Relaxed structures: P-3m1 Rb2PtC2(10-10) on P-1 HfZrO4(001) [baddeleyite (001)]

1 cell of Rb2PtC2(10-10) on 1 of HfZrO4(001), with [0001] along [100]; the film is strained by −1.4% and −3.0% in the plane and +2.6% along its normal. The learned potential PET-MAD placed the film on the substrate, for up to three pairs of terminations. DFT then relaxed up to 6 Å on each side of the interface, with the rest of the substrate held and the rest of the film rigid, and the same atoms of each slab alone.

The interface (10 C, 8 Hf, 32 O, 5 Pt, 10 Rb and 8 Zr atoms), relaxed in r2SCAN+rVV10:
73
Lattice="5.1182 0 0 0.0125 5.1936 0 0 0 60.48" pbc="T T F"
O 2.811 3.72 7.775
O 5.106 1.075 8.118
Zr 1.569 5.01 8.671
Hf 3.939 2.479 8.952
O 0.357 3.677 9.434
O 2.361 1.356 9.841
O 2.75 3.999 10.345
O 4.689 1.725 10.882
Hf 1.266 2.856 11.257
Zr 3.507 0.26 11.638
O 0.067 4.308 12.002
O 1.918 1.36 12.598
O 2.393 3.861 12.907
O 4.216 0.894 13.593
Zr 0.838 4.999 13.868
Hf 3.048 2.41 14.296
O 4.775 3.48 14.573
O 1.483 1.296 15.277
O 1.979 3.943 15.493
O 3.805 1.758 16.197
Hf 0.415 2.828 16.474
Zr 2.624 0.239 16.901
O 4.364 4.344 17.177
O 1.045 1.368 17.889
O 1.555 3.859 18.105
O 3.354 0.883 18.817
Zr 5.094 4.988 19.092
Hf 2.185 2.399 19.52
O 3.913 3.469 19.797
O 0.621 1.284 20.501
O 1.117 3.932 20.717
O 2.943 1.747 21.42
Hf 4.67 2.817 21.698
Zr 1.762 0.228 22.125
O 3.502 4.333 22.401
O 0.205 1.366 23.093
O 0.69 3.866 23.398
O 2.532 0.909 24.006
Zr 4.213 4.964 24.348
Hf 1.338 2.369 24.74
O 3.039 3.49 25.112
O 4.981 1.209 25.653
O 0.254 3.846 26.144
O 2.24 1.563 26.58
Hf 3.783 2.746 27.045
Zr 1.022 0.208 27.309
O 2.657 4.178 27.881
O 4.866 1.448 28.225
Rb 3.63 0.167 30.64
C 0.016 2.758 32.199
Pt 1.942 2.757 32.212
C 3.87 2.76 32.243
Rb 0.501 0.156 33.834
Rb 3.382 2.74 35.36
Pt 1.842 0.142 36.966
C 3.77 0.142 36.974
C 5.032 0.143 36.957
Rb 0.385 2.74 38.579
Rb 3.305 0.142 40.109
Pt 1.848 2.739 41.722
C 3.776 2.739 41.731
C 5.039 2.74 41.713
Rb 0.378 0.143 43.335
Rb 3.312 2.739 44.865
Pt 1.842 0.142 46.478
C 3.77 0.142 46.487
C 5.032 0.143 46.469
Rb 0.35 2.739 48.073
Rb 3.183 0.148 49.542
C 5.07 2.748 51.13
C 3.812 2.748 51.165
Pt 1.883 2.751 51.188
Rb 5.094 0.147 52.656

The strained slab of P-3m1 Rb2PtC2(10-10) alone (10 C, 5 Pt and 10 Rb atoms), relaxed in r2SCAN+rVV10:
25
Lattice="5.1182 0 0 0.0125 5.1936 0 0 0 35.84" pbc="T T F"
Rb 3.662 0.094 6.942
Pt 1.849 2.691 8.402
C 3.776 2.692 8.445
C 5.04 2.692 8.403
Rb 0.502 0.097 10.066
Rb 3.371 2.697 11.55
Pt 1.855 0.102 13.164
C 3.783 0.102 13.173
C 5.046 0.103 13.155
Rb 0.398 2.699 14.777
Rb 3.319 0.102 16.307
Pt 1.861 2.699 17.92
C 3.789 2.699 17.929
C 5.052 2.699 17.911
Rb 0.391 0.103 19.533
Rb 3.325 2.699 21.063
Pt 1.855 0.102 22.677
C 3.783 0.102 22.685
C 5.046 0.103 22.667
Rb 0.363 2.699 24.271
Rb 3.196 0.108 25.74
C 5.083 2.708 27.328
Pt 1.896 2.711 27.386
C 3.825 2.707 27.363
Rb 5.107 0.107 28.854

The interface (10 C, 8 Hf, 32 O, 5 Pt, 10 Rb and 8 Zr atoms), relaxed in r2SCAN+rVV10:
73
Lattice="5.1182 0 0 0.0125 5.1936 0 0 0 60.48" pbc="T T F"
O 3.239 4.133 7.767
O 0.469 1.612 8.088
Hf 2.005 2.866 8.691
Zr 4.379 0.219 8.896
O 0.769 4.178 9.432
O 2.803 1.336 9.827
O 3.156 3.843 10.35
O 5.11 0.973 10.867
Zr 1.675 5.004 11.261
Hf 3.931 2.415 11.643
O 0.477 3.546 12.008
O 2.356 1.329 12.594
O 2.816 3.974 12.911
O 4.668 1.769 13.582
Hf 1.277 2.839 13.859
Zr 3.487 0.25 14.287
O 0.108 4.355 14.562
O 1.907 1.379 15.274
O 2.418 3.871 15.49
O 4.216 0.894 16.203
Zr 0.838 4.999 16.478
Hf 3.048 2.41 16.906
O 4.775 3.48 17.183
O 1.483 1.296 17.886
O 1.979 3.943 18.102
O 3.805 1.758 18.806
Hf 0.415 2.828 19.083
Zr 2.624 0.239 19.511
O 4.364 4.344 19.786
O 1.045 1.368 20.498
O 1.555 3.859 20.714
O 3.354 0.883 21.426
Zr 5.094 4.988 21.702
Hf 2.185 2.399 22.13
O 3.913 3.469 22.407
O 0.644 1.268 23.088
O 1.115 3.916 23.392
O 2.983 1.707 23.995
Hf 4.646 2.833 24.335
Zr 1.785 0.238 24.736
O 3.489 4.292 25.117
O 0.31 1.427 25.651
O 0.692 3.946 26.143
O 2.681 1.056 26.581
Zr 4.219 5.042 27.092
Hf 1.452 2.397 27.279
O 3.037 3.615 27.894
O 0.192 1.19 28.232
Rb 4.075 2.463 30.635
C 0.492 5.069 32.208
Pt 2.419 5.07 32.224
C 4.347 5.067 32.252
Rb 0.973 2.479 33.838
Rb 3.854 5.095 35.369
C 0.387 2.502 36.965
Pt 2.315 2.501 36.974
C 4.242 2.502 36.983
Rb 0.857 5.099 38.587
Rb 3.778 2.502 40.117
C 0.393 5.099 41.721
Pt 2.321 5.098 41.73
C 4.249 5.098 41.739
Rb 0.851 2.502 43.343
Rb 3.784 5.098 44.873
C 0.387 2.502 46.477
Pt 2.315 2.501 46.486
C 4.242 2.502 46.495
Rb 0.823 5.099 48.081
Rb 3.656 2.508 49.55
C 0.424 5.107 51.138
Pt 2.356 5.111 51.196
C 4.284 5.107 51.173
Rb 0.448 2.507 52.664
